Relaxed point defects in BaSr2Sc2O5Cu2Se2 (I4/mmm)

Each is one defect in a periodic cell, named by the atoms that it adds and removes. Nearby atoms may have rearranged, and its site needn't be the most stable one. Unless it was free, the lattice is the bulk crystal's, which may come from another functional.

One interstitial Ba atom (Ba10Cu18O45Sc18Se18Sr18, charge +2), loosely relaxed in r2SCAN:
127
Lattice="12.3779 0 0 0 12.3779 0 6.1889 6.1889 13.3715" pbc="T T T"
Ba 6.192 2.086 0.031
O 4.074 4.07 0.012
O 8.339 4.06 0.004
Ba 2.088 6.184 0.029
Ba 10.293 6.181 0.028
O 4.066 8.328 0.005
O 8.302 8.298 0.005
Ba 6.187 10.288 0.028
Sc 12.37 8.217 1.946
Sc 12.403 12.399 1.897
Sc 4.069 4.065 1.987
Sc 8.254 4.08 1.99
Sc 12.365 4.115 1.991
Sc 4.083 8.248 1.991
Sc 8.214 8.208 2.013
Sc 4.117 12.362 1.993
Sc 8.222 12.366 1.953
O 12.39 10.318 2.109
O 10.322 12.385 2.115
O 12.376 2.049 2.245
O 6.161 4.035 2.204
O 8.227 6.131 2.151
O 4.038 6.157 2.202
O 6.135 8.221 2.156
O 2.051 12.371 2.246
O 4.096 2.028 2.3
O 8.238 2.021 2.27
O 2.031 4.093 2.299
O 10.308 4.102 2.293
O 12.355 6.173 2.298
O 2.024 8.233 2.269
O 10.299 8.217 2.273
O 4.105 10.303 2.288
O 8.221 10.294 2.282
O 6.176 12.349 2.301
Sr 10.389 10.381 3.427
Sr 6.014 6.014 3.615
Sr 10.328 2.036 3.705
Sr 2.035 10.321 3.703
Sr 6.141 10.258 3.748
Sr 2.025 2.029 3.752
Sr 6.171 2.016 3.768
Sr 10.267 6.142 3.753
Sr 2.017 6.172 3.769
Se 7.728 7.693 4.928
Se 12.331 8.498 4.996
Se 8.5 12.342 5.005
Se 12.33 3.965 5.144
Se 3.947 12.327 5.122
Se 8.237 3.953 5.237
Se 4.114 4.129 5.201
Se 3.95 8.245 5.246
Se 12.316 12.315 5.263
Ba 9.37 9.46 6.338
Cu 6.179 4.212 6.645
Cu 4.209 6.184 6.647
Cu 5.997 8.195 6.635
Cu 14.531 4.032 6.678
Cu 10.283 4.162 6.67
Cu 8.214 5.99 6.655
Cu 14.258 8.311 6.722
Cu 4.211 10.323 6.653
Cu 14.332 12.379 6.706
Cu 8.322 14.291 6.719
Cu 12.377 14.33 6.703
Cu 3.952 14.619 6.688
Cu 12.542 10.317 6.841
Cu 10.324 12.554 6.846
Cu 12.552 5.421 6.884
Cu 5.358 12.666 6.851
Cu 11.787 7.626 6.96
Cu 7.54 11.872 6.956
Se 10.27 6.293 8.047
Se 6.314 10.256 8.033
Se 6.197 6.191 8.145
Se 14.442 6.224 8.06
Se 6.232 14.451 8.066
Se 14.571 10.346 8.169
Se 14.414 14.429 8.16
Se 10.353 14.559 8.191
Se 10.673 10.649 8.556
Sr 16.523 8.26 9.584
Sr 8.267 16.52 9.594
Sr 16.519 16.521 9.567
Sr 8.279 8.269 9.692
Sr 12.441 8.328 9.744
Sr 8.338 12.429 9.743
Sr 16.51 12.387 9.66
Sr 12.499 12.49 9.743
Sr 12.394 16.507 9.667
O 8.278 6.205 11.039
O 6.21 8.271 11.036
O 16.546 10.316 11.047
O 6.213 12.383 11.041
O 16.528 14.474 11.046
O 12.391 6.209 11.051
O 16.515 6.198 11.055
O 10.341 8.27 11.103
O 14.494 8.258 11.086
O 8.278 10.334 11.101
O 8.264 14.486 11.086
O 6.2 16.508 11.053
O 10.321 16.539 11.055
O 14.479 16.523 11.052
O 14.506 12.401 11.169
O 12.407 14.499 11.17
Sc 6.206 6.201 11.294
Sc 14.447 6.195 11.346
O 12.44 10.34 11.262
O 10.347 12.431 11.257
Sc 6.2 14.44 11.341
Sc 10.338 6.203 11.372
Sc 6.208 10.331 11.37
Sc 10.355 10.346 11.39
Sc 14.495 10.318 11.398
Sc 10.324 14.488 11.398
Sc 14.484 14.479 11.396
O 6.228 6.224 13.288
Ba 16.511 8.236 13.337
Ba 8.258 8.254 13.347
O 6.173 14.4 13.331
Ba 8.241 16.506 13.337
Ba 16.519 16.514 13.257
O 14.406 18.546 13.337
O 10.324 6.185 13.365
O 6.188 10.319 13.363
Ba 12.381 12.373 13.368

One interstitial Ba atom (Ba10Cu18O45Sc18Se18Sr18, charge +1, atomic moments summing to 0.6 μB), loosely relaxed in r2SCAN:
127
Lattice="12.3779 0 0 0 12.3779 0 6.1889 6.1889 13.3715" pbc="T T T"
Ba 6.196 2.028 0.011
Ba 2.069 6.146 -0.001
Ba 10.305 6.146 0.008
Ba 2.055 10.27 0
Ba 6.195 10.272 0.002
O 4.068 12.315 -0.001
Sc 4.09 4.074 1.975
Sc 8.244 4.084 1.963
Sc 12.378 4.086 1.98
Sc 4.092 8.209 1.976
Sc 8.228 8.188 1.995
Sc 12.371 8.196 1.978
Sc 4.091 12.329 1.987
Sc 8.234 12.334 1.964
Sc 12.373 12.344 1.972
O 8.239 2.027 2.127
O 6.158 4.065 2.184
O 4.075 6.142 2.229
O 8.234 6.131 2.157
O 6.149 8.205 2.191
O 8.235 10.254 2.23
O 6.147 12.321 2.164
O 10.318 12.33 2.195
O 4.083 2.014 2.254
O 12.372 2.021 2.271
O 2.044 4.074 2.287
O 10.317 4.091 2.253
O 12.377 6.144 2.259
O 2.037 8.21 2.269
O 10.307 8.196 2.261
O 4.083 10.266 2.271
O 12.368 10.271 2.253
O 2.034 12.33 2.306
Sr 10.328 10.271 3.622
Sr 6.129 2.025 3.696
Sr 10.304 2.047 3.678
Sr 2.064 6.137 3.741
Sr 6.106 6.108 3.66
Sr 10.307 6.135 3.735
Sr 6.131 10.243 3.671
Sr 2.028 10.27 3.75
Sr 2.041 2.017 3.755
Se 8.19 12.455 4.725
Se 8.131 4.12 4.975
Se 8.071 7.871 5.027
Se 12.392 8.225 5.148
Se 4.144 4.05 5.228
Se 12.457 4.087 5.177
Se 4.037 8.176 5.203
Se 3.992 12.31 5.171
Se 12.229 12.326 5.291
Cu 4.21 6.085 6.645
Cu 12.627 6.201 6.633
Cu 6.046 7.982 6.572
Cu 4.015 10.183 6.622
Cu 10.233 12.928 6.623
Cu 6.279 4.088 6.673
Cu 14.511 4.138 6.669
Cu 8.321 5.896 6.682
Cu 14.355 8.264 6.717
Ba 8.475 10.249 6.661
Cu 12.489 10.327 6.706
Cu 14.314 12.37 6.686
Cu 4.05 14.323 6.667
Cu 12.464 14.419 6.665
Cu 10.833 4.422 6.834
Cu 8.87 15.398 6.783
Cu 5.623 12.179 6.882
Cu 7.807 13.288 6.86
Cu 11.024 8.244 7.053
Se 6.231 6.116 8.135
Se 14.513 6.176 8.132
Se 6.134 14.411 8.072
Se 14.448 14.428 8.126
Se 10.293 6.269 8.158
Se 5.959 10.18 8.221
Se 14.475 10.295 8.163
Se 10.477 14.645 8.257
Se 10.715 10.224 8.474
Sr 16.5 8.191 9.616
Sr 16.483 12.343 9.646
Sr 12.444 12.374 9.646
Sr 16.525 16.467 9.581
Sr 8.274 8.183 9.682
Sr 12.481 8.192 9.742
Sr 8.296 12.365 9.701
Sr 8.253 16.496 9.665
Sr 12.456 16.52 9.653
O 12.402 6.144 11.132
O 16.528 6.136 11.072
O 8.261 6.156 11.088
O 6.204 8.208 11.079
O 14.499 8.207 11.132
O 8.268 10.27 11.052
O 16.523 10.282 11.115
O 6.205 12.344 11.074
O 10.352 12.358 11.1
O 14.461 12.351 11.099
O 8.264 14.419 11.08
O 12.402 14.433 11.101
O 16.522 14.411 11.064
O 6.2 16.462 11.078
O 10.332 16.482 11.096
O 14.489 16.466 11.073
O 10.331 8.2 11.156
O 12.422 10.277 11.238
Sc 6.192 6.149 11.36
Sc 10.328 6.149 11.387
Sc 14.479 6.138 11.369
Sc 6.194 10.277 11.35
Sc 10.349 10.271 11.357
Sc 14.473 10.283 11.379
Sc 6.193 14.401 11.362
Sc 10.338 14.427 11.366
Sc 14.464 14.415 11.369
Ba 16.498 16.458 13.342
O 14.467 18.481 13.336
Ba 8.255 8.216 13.367
Ba 16.495 8.214 13.355
O 6.214 10.275 13.354
O 10.251 10.279 13.361
O 14.498 10.288 13.353
Ba 12.382 12.329 13.352
O 6.188 14.398 13.355
O 10.281 14.418 13.354
O 14.464 14.416 13.355
O 6.212 18.526 13.352

One interstitial Sr atom (Ba9Cu18O45Sc18Se18Sr19, charge +2), relaxed in r2SCAN:
127
Lattice="12.3779 0 0 0 12.3779 0 6.1889 6.1889 13.3715" pbc="T T T"
O 8.267 4.124 0.019
O 12.36 4.123 0.021
O 4.125 8.27 0.017
O 4.124 12.364 0.021
O 4.124 4.126 0.082
Sc 8.221 8.221 1.931
Sc 12.407 8.22 1.934
Sc 8.219 12.407 1.936
Sc 12.407 12.407 1.941
Sc 8.233 4.123 2.005
Sc 12.394 4.122 2.006
Sc 4.125 8.233 2.002
Sc 4.124 12.395 2.006
Sc 4.124 4.124 2.063
O 10.313 8.215 2.185
O 8.214 10.314 2.184
O 12.413 10.313 2.186
O 10.312 12.414 2.186
O 4.125 2.059 2.331
O 8.24 2.06 2.304
O 12.386 2.06 2.305
O 2.058 4.122 2.329
O 6.191 4.122 2.33
O 10.313 4.118 2.265
O 4.125 6.191 2.328
O 8.241 6.188 2.293
O 12.386 6.187 2.293
O 2.062 8.238 2.296
O 6.189 8.239 2.296
O 4.124 10.314 2.263
O 2.061 12.386 2.3
O 6.188 12.386 2.299
Sr 10.312 10.317 3.292
Sr 10.312 2.093 3.678
Sr 10.314 6.15 3.653
Sr 2.096 10.311 3.663
Sr 6.154 10.312 3.662
Sr 2.066 2.065 3.787
Sr 6.182 2.065 3.786
Sr 2.066 6.181 3.782
Sr 6.183 6.179 3.782
Se 8.273 4.109 5.221
Se 12.36 4.109 5.209
Se 4.127 8.272 5.21
Se 4.121 12.36 5.206
Se 4.122 4.122 5.288
Se 8.26 8.248 5.318
Se 12.369 8.249 5.31
Se 8.269 12.342 5.312
Se 12.355 12.343 5.299
Sr 10.314 10.269 6.155
Cu 10.325 7.373 6.404
Cu 7.407 10.323 6.421
Cu 13.212 10.322 6.414
Cu 10.325 13.164 6.434
Cu 6.199 4.149 6.681
Cu 14.415 4.147 6.684
Cu 10.341 4.236 6.653
Cu 8.199 6.025 6.731
Cu 12.429 6.02 6.743
Cu 4.148 6.199 6.68
Cu 6.029 8.209 6.733
Cu 14.6 8.21 6.725
Cu 4.153 10.341 6.664
Cu 14.587 12.417 6.742
Cu 4.147 14.415 6.683
Cu 8.211 14.557 6.733
Cu 6.022 12.42 6.751
Cu 12.41 14.568 6.751
Se 6.198 6.2 8.139
Se 14.442 6.202 8.131
Se 6.198 14.442 8.13
Se 14.439 14.44 8.119
Se 10.312 14.573 8.248
Se 10.316 6.099 8.307
Se 6.079 10.316 8.288
Se 14.557 10.312 8.269
Se 10.313 10.331 8.75
Sr 16.504 16.507 9.548
Sr 16.505 8.238 9.639
Sr 12.373 8.261 9.646
Sr 8.252 12.381 9.645
Sr 12.375 12.381 9.64
Sr 16.503 12.396 9.634
Sr 8.236 16.508 9.633
Sr 12.393 16.507 9.633
Sr 8.255 8.261 9.65
O 8.253 6.187 11.091
O 12.376 6.188 11.089
O 16.504 6.174 11.08
O 6.183 8.256 11.089
O 14.444 8.257 11.083
O 16.503 10.32 11.123
O 6.181 12.378 11.089
O 14.444 12.377 11.082
O 12.375 14.449 11.078
O 8.254 14.451 11.079
O 16.504 14.462 11.074
O 6.17 16.507 11.077
O 10.314 16.507 11.121
O 14.457 16.507 11.074
O 10.313 8.237 11.225
O 8.231 10.319 11.228
O 12.395 10.319 11.227
O 10.313 12.401 11.228
Sc 6.201 6.204 11.341
Sc 14.43 6.205 11.336
Sc 6.201 14.433 11.335
Sc 14.429 14.433 11.33
Sc 10.315 6.189 11.392
Sc 6.185 10.317 11.392
Sc 10.314 10.319 11.43
Sc 14.442 10.317 11.389
Sc 10.315 14.447 11.386
Ba 16.504 16.505 13.188
O 6.21 6.213 13.338
O 14.417 6.214 13.333
Ba 16.503 8.261 13.333
Ba 16.504 12.369 13.328
O 6.211 14.42 13.331
O 14.416 14.419 13.327
Ba 8.261 16.505 13.331
Ba 12.367 16.506 13.33
Ba 8.278 8.278 13.361
Ba 12.349 8.278 13.359
Ba 8.277 12.353 13.359
Ba 12.351 12.354 13.359

One interstitial Sr atom (Ba9Cu18O45Sc18Se18Sr19, charge +1, atomic moments summing to 0.5 μB), relaxed in r2SCAN:
127
Lattice="12.3779 0 0 0 12.3779 0 6.1889 6.1889 13.3715" pbc="T T T"
O 8.259 4.126 0.018
O 12.368 4.124 0.021
O 4.126 8.263 0.016
O 4.124 12.373 0.021
O 4.124 4.129 0.091
Sc 8.222 8.224 1.931
Sc 12.405 8.224 1.935
Sc 8.223 12.407 1.937
Sc 12.404 12.406 1.941
Sc 8.231 4.123 2.003
Sc 12.397 4.123 2.005
Sc 4.126 8.232 2.001
Sc 4.125 12.399 2.004
Sc 4.125 4.126 2.072
O 10.314 4.116 2.246
O 10.313 8.223 2.176
O 4.125 10.316 2.243
O 8.221 10.315 2.178
O 12.408 10.315 2.181
O 10.313 12.41 2.184
O 4.125 2.061 2.339
O 8.239 2.06 2.29
O 12.388 2.06 2.292
O 2.059 4.123 2.338
O 6.191 4.122 2.336
O 4.124 6.192 2.336
O 8.238 6.189 2.28
O 12.391 6.189 2.279
O 2.061 8.238 2.283
O 6.189 8.238 2.283
O 2.06 12.39 2.287
O 6.189 12.391 2.286
Sr 10.313 10.318 3.315
Sr 10.314 6.152 3.638
Sr 6.155 10.314 3.649
Sr 10.312 2.091 3.67
Sr 2.096 10.313 3.654
Sr 2.057 2.057 3.793
Sr 6.193 2.057 3.791
Sr 2.057 6.19 3.789
Sr 6.191 6.188 3.787
Se 8.271 4.101 5.218
Se 12.36 4.102 5.209
Se 4.129 8.271 5.204
Se 4.125 12.358 5.202
Se 4.12 4.122 5.29
Se 8.253 8.252 5.319
Se 12.362 8.253 5.316
Se 8.282 12.326 5.319
Se 12.342 12.327 5.315
Sr 10.309 10.245 6.195
Cu 10.307 7.273 6.345
Cu 7.334 10.302 6.37
Cu 13.277 10.296 6.372
Cu 10.319 13.215 6.399
Cu 6.208 4.147 6.688
Cu 14.408 4.147 6.684
Cu 10.338 4.275 6.675
Cu 8.198 6.021 6.721
Cu 12.429 6.025 6.733
Cu 4.146 6.206 6.685
Cu 6.027 8.208 6.724
Cu 14.608 8.21 6.715
Cu 4.16 10.336 6.684
Cu 6.03 12.413 6.741
Cu 14.584 12.4 6.723
Cu 4.146 14.408 6.681
Cu 8.21 14.55 6.723
Cu 12.403 14.561 6.735
Se 6.197 6.2 8.141
Se 14.441 6.204 8.133
Se 6.196 14.441 8.132
Se 14.438 14.433 8.116
Se 6.094 10.322 8.325
Se 14.549 10.319 8.304
Se 10.313 14.57 8.274
Se 10.317 6.127 8.36
Se 10.317 10.337 8.784
Sr 16.503 16.508 9.546
Sr 16.506 8.248 9.635
Sr 8.257 8.264 9.642
Sr 12.372 8.264 9.638
Sr 8.256 12.38 9.638
Sr 12.373 12.38 9.631
Sr 16.504 12.392 9.632
Sr 8.244 16.512 9.631
Sr 12.387 16.511 9.63
O 8.249 6.189 11.103
O 12.38 6.19 11.101
O 16.504 6.177 11.073
O 6.184 8.256 11.097
O 14.444 8.256 11.089
O 6.184 12.383 11.098
O 14.443 12.382 11.089
O 12.378 14.45 11.081
O 8.252 14.451 11.085
O 16.504 14.462 11.07
O 6.171 16.509 11.072
O 14.456 16.508 11.069
O 10.314 8.24 11.243
O 8.233 10.32 11.242
O 12.395 10.319 11.242
O 16.503 10.321 11.152
O 10.314 12.401 11.241
O 10.315 16.507 11.151
Sc 6.198 6.204 11.341
Sc 14.433 6.205 11.336
Sc 6.2 14.437 11.333
Sc 14.431 14.436 11.33
Sc 10.315 6.193 11.386
Sc 6.188 10.32 11.388
Sc 10.314 10.32 11.439
Sc 14.441 10.319 11.384
Sc 10.316 14.445 11.382
Ba 16.504 16.505 13.191
O 6.202 6.208 13.337
O 14.426 6.209 13.333
Ba 16.503 8.271 13.332
Ba 16.505 12.365 13.326
O 6.207 14.428 13.33
O 14.42 14.426 13.327
Ba 8.269 16.506 13.329
Ba 12.359 16.508 13.328
Ba 8.278 8.278 13.364
Ba 12.35 8.278 13.363
Ba 8.276 12.356 13.362
Ba 12.352 12.356 13.362

One interstitial Cu atom (Ba9Cu19O45Sc18Se18Sr18, charge +1), loosely relaxed in r2SCAN:
127
Lattice="12.3779 0 0 0 12.3779 0 6.1889 6.1889 13.3715" pbc="T T T"
O 4.119 4.12 0.004
Sc 4.127 4.127 2.008
Sc 8.255 4.127 2.001
Sc 12.39 4.126 1.997
Sc 12.39 8.247 1.991
Sc 4.128 8.254 2.003
Sc 8.254 8.253 1.993
Sc 4.127 12.389 1.998
Sc 8.248 12.389 1.99
Sc 12.392 12.392 1.989
O 12.391 10.32 2.247
O 10.32 12.389 2.249
O 4.128 2.068 2.283
O 8.253 2.067 2.29
O 12.388 2.067 2.28
O 2.068 4.126 2.283
O 6.192 4.132 2.27
O 10.323 4.121 2.269
O 4.134 6.192 2.271
O 8.255 6.194 2.285
O 12.392 6.189 2.278
O 2.068 8.253 2.289
O 6.196 8.254 2.287
O 10.322 8.254 2.274
O 4.124 10.322 2.27
O 8.255 10.321 2.277
O 2.068 12.386 2.28
O 6.19 12.39 2.279
Sr 10.328 6.165 3.712
Sr 6.166 10.326 3.715
Sr 10.344 10.341 3.663
Sr 2.066 2.065 3.77
Sr 6.176 2.09 3.756
Sr 10.331 2.065 3.753
Sr 2.09 6.178 3.755
Sr 6.184 6.183 3.751
Sr 2.065 10.33 3.754
Se 4.136 4.131 5.229
Se 8.267 4.149 5.222
Se 12.375 4.071 5.22
Se 8.246 8.24 5.232
Se 4.148 8.265 5.225
Se 12.464 8.257 5.198
Se 4.074 12.376 5.222
Se 12.357 12.356 5.235
Se 8.26 12.467 5.197
Cu 9.577 9.589 6.515
Cu 14.464 4.105 6.642
Cu 6.206 4.212 6.649
Cu 12.65 5.992 6.641
Cu 4.212 6.198 6.648
Cu 10.744 7.547 6.557
Cu 12.228 10.259 6.638
Cu 7.537 10.765 6.564
Cu 10.255 12.227 6.641
Cu 4.089 14.463 6.647
Cu 10.341 4.05 6.675
Cu 8.316 6.182 6.671
Cu 14.519 8.226 6.683
Cu 6.187 8.316 6.67
Cu 4.047 10.342 6.674
Cu 14.369 12.378 6.716
Cu 5.987 12.669 6.652
Cu 12.376 14.361 6.715
Cu 8.217 14.518 6.679
Se 6.218 6.219 8.116
Se 14.506 6.186 8.134
Se 14.389 10.309 8.102
Se 10.306 14.391 8.101
Se 6.188 14.512 8.141
Se 14.446 14.455 8.117
Se 10.296 6.055 8.219
Se 6.052 10.294 8.22
Se 10.437 10.438 8.382
Sr 12.397 8.24 9.606
Sr 16.493 8.249 9.596
Sr 8.255 8.257 9.592
Sr 8.238 12.398 9.607
Sr 12.412 12.414 9.624
Sr 16.48 12.39 9.589
Sr 8.248 16.494 9.599
Sr 12.389 16.482 9.588
Sr 16.512 16.515 9.585
O 8.255 6.194 11.08
O 12.381 6.181 11.076
O 16.506 6.196 11.084
O 6.19 8.256 11.08
O 10.319 8.254 11.08
O 14.441 8.253 11.082
O 8.253 10.322 11.08
O 12.385 10.321 11.121
O 16.504 10.317 11.084
O 6.178 12.382 11.077
O 10.317 12.387 11.122
O 14.452 12.386 11.091
O 8.252 14.443 11.084
O 16.506 14.449 11.077
O 12.384 14.455 11.091
O 6.191 16.507 11.084
O 10.315 16.505 11.084
O 14.446 16.508 11.076
Sc 6.197 6.198 11.348
Sc 10.316 6.192 11.356
Sc 14.44 6.189 11.354
Sc 6.191 10.317 11.355
Sc 10.32 10.322 11.37
Sc 14.442 10.318 11.36
Sc 6.187 14.442 11.354
Sc 10.317 14.444 11.361
Sc 14.45 14.452 11.361
Ba 16.516 16.519 13.322
O 6.2 6.2 13.358
O 10.32 6.2 13.364
O 14.434 6.193 13.361
Ba 8.255 8.255 13.352
Ba 12.381 8.262 13.355
Ba 16.509 8.259 13.368
O 6.2 10.32 13.364
O 14.45 10.318 13.368
Ba 8.262 12.381 13.358
Ba 12.379 12.379 13.366
Ba 16.507 12.37 13.353
O 6.192 14.435 13.361
O 14.449 14.45 13.365
O 10.318 14.451 13.369
Ba 8.26 16.51 13.365
Ba 12.372 16.508 13.352

One interstitial Sc atom (Ba9Cu18O45Sc19Se18Sr18, charge +3), loosely relaxed in r2SCAN:
127
Lattice="12.3779 0 0 0 12.3779 0 6.1889 6.1889 13.3715" pbc="T T T"
Sc 4.124 4.123 2.015
Sc 8.252 4.123 2
Sc 12.373 4.123 2.001
Sc 8.189 8.188 2.004
Sc 12.437 8.187 2.005
Sc 4.124 8.251 2
Sc 10.313 10.313 1.972
Sc 4.124 12.372 2.001
Sc 8.188 12.436 2.007
Sc 12.437 12.437 2.007
O 8.279 2.048 2.275
O 12.347 2.048 2.27
O 4.125 2.055 2.295
O 2.056 4.124 2.294
O 6.192 4.123 2.294
O 10.312 4.124 2.278
O 4.125 6.191 2.294
O 8.279 6.199 2.273
O 12.348 6.199 2.271
O 2.048 8.278 2.275
O 6.2 8.276 2.273
O 4.125 10.312 2.278
O 2.048 12.345 2.27
O 6.199 12.346 2.27
O 10.312 8.366 2.417
O 8.367 10.311 2.419
O 12.26 10.312 2.41
O 10.313 12.258 2.416
Sr 2.082 2.082 3.804
Sr 6.167 2.084 3.806
Sr 10.312 2.079 3.804
Sr 2.084 6.167 3.806
Sr 6.166 6.165 3.809
Sr 10.313 6.172 3.804
Sr 2.079 10.31 3.805
Sr 6.171 10.312 3.804
Sr 10.308 10.308 4.772
Se 8.278 4.128 5.22
Se 12.355 4.127 5.2
Se 4.128 8.276 5.22
Se 4.127 12.354 5.2
Se 4.122 4.122 5.332
Se 8.203 8.202 5.32
Se 12.424 8.206 5.308
Se 8.206 12.424 5.309
Se 12.427 12.426 5.296
Cu 6.285 4.146 6.675
Cu 10.344 4.146 6.673
Cu 14.326 4.139 6.673
Cu 8.269 6.124 6.732
Cu 12.365 6.119 6.715
Cu 4.146 6.284 6.674
Cu 10.332 7.951 6.724
Cu 14.504 8.237 6.701
Cu 6.125 8.267 6.732
Cu 4.144 10.343 6.672
Cu 7.942 10.329 6.718
Cu 12.667 10.339 6.718
Cu 6.118 12.366 6.715
Cu 14.518 12.359 6.707
Cu 10.343 12.667 6.717
Cu 4.138 14.325 6.672
Cu 8.237 14.504 6.7
Cu 12.359 14.517 6.707
Se 10.313 10.313 7.922
Se 6.201 6.201 8.129
Se 14.428 6.195 8.118
Se 6.195 14.428 8.117
Se 14.425 14.425 8.102
Se 10.314 6.111 8.208
Se 6.109 10.314 8.209
Se 14.519 10.304 8.187
Se 10.305 14.519 8.186
Sr 16.499 16.498 9.284
Sr 16.5 8.247 9.572
Sr 8.263 8.263 9.553
Sr 12.368 8.261 9.552
Sr 8.262 12.366 9.551
Sr 12.368 12.367 9.553
Sr 16.499 12.377 9.575
Sr 8.247 16.5 9.573
Sr 12.379 16.499 9.576
O 16.502 6.171 10.995
O 16.502 14.456 10.992
O 6.171 16.502 10.995
O 14.456 16.501 10.993
O 8.25 6.19 11.092
O 12.377 6.188 11.094
O 6.189 8.249 11.092
O 14.436 8.248 11.091
O 10.313 8.257 11.057
O 8.258 10.313 11.057
O 12.369 10.313 11.056
O 16.501 10.31 11.126
O 6.187 12.375 11.09
O 10.313 12.368 11.055
O 14.437 12.376 11.092
O 8.249 14.436 11.088
O 12.377 14.438 11.092
O 10.31 16.501 11.125
Sc 6.219 6.218 11.306
Sc 10.312 6.194 11.347
Sc 14.409 6.217 11.306
Sc 6.194 10.312 11.346
Sc 14.432 10.312 11.346
Sc 6.218 14.408 11.304
Sc 10.312 14.432 11.346
Sc 14.409 14.409 11.305
Sc 10.313 10.312 11.35
Ba 16.504 16.499 12.585
Ba 8.27 8.269 13.336
Ba 12.356 8.267 13.336
Ba 16.502 8.278 13.318
Ba 16.504 12.347 13.315
Ba 8.268 12.355 13.334
Ba 12.356 12.357 13.335
Ba 8.277 16.501 13.316
Ba 12.346 16.502 13.316
O 10.312 6.205 13.366
O 6.205 10.312 13.365
O 10.313 10.312 13.366
O 14.419 10.311 13.364
O 10.311 14.419 13.364
O 14.508 14.507 13.363
O 18.498 14.504 13.363
O 14.51 18.494 13.365
O 18.494 18.495 13.364

One interstitial Sc atom (Ba9Cu18O45Sc19Se18Sr18, charge +2, atomic moments summing to 0.6 μB), loosely relaxed in r2SCAN:
127
Lattice="12.3779 0 0 0 12.3779 0 6.1889 6.1889 13.3715" pbc="T T T"
O 4.127 4.126 0
Sc 8.208 8.207 1.921
Sc 12.419 8.207 1.921
Sc 8.208 12.417 1.919
Sc 12.419 12.418 1.921
Sc 4.126 4.126 1.997
Sc 8.243 4.125 1.982
Sc 12.384 4.124 1.983
Sc 4.125 8.243 1.982
Sc 4.125 12.382 1.982
O 10.313 8.296 2.22
O 8.298 10.312 2.221
O 12.331 10.312 2.219
O 10.313 12.329 2.218
O 4.126 2.057 2.283
O 8.263 2.052 2.265
O 12.364 2.052 2.265
O 2.057 4.124 2.284
O 6.193 4.124 2.286
O 10.313 4.123 2.259
O 4.127 6.193 2.286
O 8.264 6.197 2.267
O 12.363 6.197 2.266
O 2.053 8.261 2.265
O 6.197 8.262 2.266
O 4.126 10.313 2.258
O 2.053 12.363 2.266
O 6.198 12.362 2.266
Sc 10.315 10.313 2.672
Sr 10.313 2.072 3.69
Sr 10.313 6.175 3.692
Sr 2.073 10.311 3.691
Sr 6.175 10.311 3.691
Sr 2.068 2.068 3.762
Sr 6.182 2.068 3.763
Sr 2.068 6.182 3.762
Sr 6.182 6.182 3.765
Se 4.124 4.124 5.25
Se 8.271 4.114 5.201
Se 12.366 4.117 5.192
Se 4.115 8.273 5.204
Se 4.117 12.364 5.194
Se 8.21 8.21 5.346
Se 12.405 8.215 5.335
Se 8.211 12.406 5.336
Se 12.405 12.405 5.327
Sr 10.31 10.309 5.724
Cu 10.323 7.502 6.48
Cu 7.498 10.323 6.482
Cu 13.123 10.327 6.471
Cu 10.325 13.124 6.47
Cu 10.337 4.124 6.646
Cu 6.204 4.125 6.653
Cu 14.413 4.127 6.654
Cu 8.215 6.039 6.716
Cu 12.406 6.036 6.729
Cu 4.124 6.204 6.653
Cu 6.039 8.217 6.718
Cu 14.553 8.213 6.716
Cu 4.148 10.34 6.66
Cu 6.035 12.411 6.731
Cu 14.562 12.422 6.726
Cu 4.126 14.412 6.653
Cu 8.211 14.553 6.716
Cu 12.419 14.561 6.725
Se 6.182 6.183 8.125
Se 14.443 6.18 8.127
Se 6.179 14.446 8.129
Se 14.451 14.452 8.132
Se 10.309 6.056 8.266
Se 6.065 10.315 8.279
Se 14.571 10.311 8.26
Se 10.31 14.567 8.263
Se 10.319 10.316 8.485
Sr 16.503 16.505 9.484
Sr 16.503 8.235 9.595
Sr 8.267 8.266 9.562
Sr 12.364 8.266 9.567
Sr 8.268 12.363 9.567
Sr 12.365 12.364 9.572
Sr 16.504 12.391 9.599
Sr 8.234 16.503 9.595
Sr 12.391 16.504 9.599
O 16.503 6.18 11.049
O 14.449 16.503 11.049
O 8.254 6.19 11.059
O 12.374 6.189 11.062
O 10.313 8.24 11.142
O 6.189 8.254 11.06
O 14.441 8.254 11.059
O 8.241 10.313 11.143
O 12.391 10.313 11.142
O 16.504 10.313 11.127
O 6.189 12.374 11.063
O 10.313 12.39 11.143
O 14.442 12.374 11.062
O 8.254 14.442 11.06
O 12.375 14.444 11.063
O 16.504 14.449 11.05
O 6.18 16.503 11.05
O 10.312 16.503 11.127
Sc 6.21 6.21 11.295
Sc 10.313 6.192 11.347
Sc 14.42 6.21 11.294
Sc 6.193 10.313 11.348
Sc 10.315 10.315 11.317
Sc 14.438 10.314 11.345
Sc 6.21 14.42 11.295
Sc 10.314 14.438 11.346
Sc 14.42 14.421 11.296
Ba 16.506 16.507 12.954
O 6.205 6.205 13.312
O 14.424 6.204 13.31
Ba 8.283 8.283 13.294
Ba 12.345 8.285 13.293
Ba 16.504 8.273 13.287
Ba 8.284 12.343 13.295
Ba 12.346 12.344 13.294
Ba 16.505 12.353 13.288
O 6.205 14.424 13.311
O 14.426 14.425 13.312
Ba 8.273 16.503 13.288
Ba 12.355 16.504 13.288
O 10.314 6.184 13.361
O 6.185 10.313 13.362
O 14.443 10.314 13.361
O 10.314 14.443 13.361
